Relaxed structures from a DFT study of one Ni atom on free-standing monolayer h-BN with a four-atom hole (one N and its three neighbours) whose 6 rim atoms are replaced by O

They can include metastable forms and reference structures, such as a clean host or a free molecule. Learned potentials proposed many of the starting structures, and made any amorphous part.

A slab (B33N29NiO6, net moment 2 μB), relaxed in r2SCAN+rVV10:
69
Lattice="14.9964 0 0 -7.4982 12.9873 0 0 0 14" pbc="T T F"
B 3.715 0.675 6.235
N 3.689 2.135 6.235
N 11.306 2.14 6.238
N 6.236 2.17 6.249
O 1.207 2.264 6.23
B 2.445 2.889 6.242
B 4.963 2.872 6.245
B 7.498 2.892 6.25
B 10.03 2.877 6.246
N 4.992 4.325 6.246
N 7.5 4.338 6.244
B 6.248 5.06 6.247
B 8.751 5.062 6.249
N 6.257 6.516 6.246
N 8.745 6.516 6.248
B 7.501 7.267 6.244
N 7.502 8.739 6.233
B 6.227 9.44 6.24
B 8.78 9.446 6.234
O -6.141 10.826 6.206
O 6.149 10.824 6.228
B -4.963 11.533 6.231
O -4.94 12.907 6.207
N 4.997 0 6.259
N 7.501 0.01 6.273
N 10.006 0.003 6.275
B 6.245 0.728 6.262
B 8.753 0.73 6.268
B 11.27 0.688 6.28
N 8.762 2.171 6.251
O -1.197 2.255 6.272
B 0.021 2.939 6.263
B 12.546 2.897 6.281
N -2.489 4.335 6.276
N 2.495 4.336 6.256
N 10.008 4.327 6.251
N 0.002 4.366 6.269
B -1.249 5.073 6.284
B 1.257 5.073 6.27
B 3.749 5.054 6.256
B 11.251 5.056 6.268
N -3.748 6.5 6.273
N -1.248 6.507 6.29
N 1.254 6.508 6.281
N 3.754 6.5 6.262
B -2.498 7.222 6.287
B 0.004 7.226 6.291
B 2.504 7.222 6.276
B 5.003 7.228 6.255
B 9.999 7.229 6.261
N -4.992 8.673 6.257
N -2.49 8.66 6.289
N 0.004 8.665 6.296
N 2.497 8.661 6.28
N 4.999 8.673 6.255
B -3.734 9.379 6.274
B -1.243 9.385 6.294
B 1.25 9.385 6.291
B 3.741 9.377 6.269
N -3.719 10.815 6.267
N -1.238 10.827 6.289
N 1.247 10.828 6.29
N 3.726 10.816 6.268
B -2.483 11.545 6.274
B 2.488 11.546 6.283
B 4.971 11.514 6.261
B 0.003 11.553 6.287
O 4.955 12.911 6.27
Ni 13.671 0.774 7.794

A slab (B33N29NiO6), relaxed in r2SCAN+rVV10:
69
Lattice="14.9964 0 0 -7.4982 12.9873 0 0 0 14" pbc="T T F"
B 11.271 0.66 6.232
N 3.68 2.125 6.237
N 11.298 2.12 6.232
O -1.217 2.25 6.227
N 6.224 2.156 6.249
N 8.751 2.155 6.247
B 4.956 2.862 6.244
B 7.489 2.878 6.247
B 10.023 2.857 6.242
B 12.542 2.874 6.239
N 4.979 4.313 6.249
N 7.487 4.323 6.242
N 9.995 4.311 6.244
B 6.236 5.047 6.248
B 8.738 5.046 6.245
N 6.242 6.502 6.247
N 8.73 6.501 6.245
B 7.485 7.253 6.242
N 7.484 8.725 6.232
B 6.207 9.432 6.233
B 8.76 9.425 6.24
O -6.159 10.81 6.228
O 6.131 10.811 6.204
B 4.953 11.518 6.229
O 4.93 12.892 6.204
B 3.716 0.673 6.278
B 6.234 0.715 6.266
B 8.742 0.713 6.26
O 1.188 2.24 6.27
B -0.03 2.924 6.261
B 2.441 2.882 6.278
N 2.479 4.32 6.273
N 12.492 4.321 6.254
N -0.012 4.351 6.268
B 3.736 5.042 6.266
B 11.238 5.04 6.254
B -1.266 5.059 6.269
B 1.239 5.059 6.282
N -1.264 6.494 6.28
N 1.238 6.493 6.29
N 3.738 6.486 6.271
N 11.233 6.486 6.261
B -2.514 7.207 6.275
B -0.013 7.211 6.291
B 2.488 7.208 6.286
B 4.988 7.215 6.26
B 9.983 7.213 6.255
N -2.507 8.646 6.28
N 2.48 8.646 6.288
N -0.014 8.651 6.295
N 4.982 8.659 6.256
N 9.988 8.659 6.254
B -3.751 9.362 6.269
B -1.26 9.371 6.291
B 1.233 9.371 6.294
B 3.724 9.364 6.273
N -3.736 10.802 6.268
N -1.257 10.814 6.289
N 1.228 10.813 6.288
N 3.709 10.8 6.266
B -4.982 11.5 6.262
B -2.498 11.532 6.282
B -0.013 11.539 6.286
B 2.473 11.531 6.272
O -4.965 12.896 6.271
N -2.518 12.975 6.273
N -0.013 12.983 6.271
N 2.491 12.973 6.256
Ni 1.318 0.762 7.796
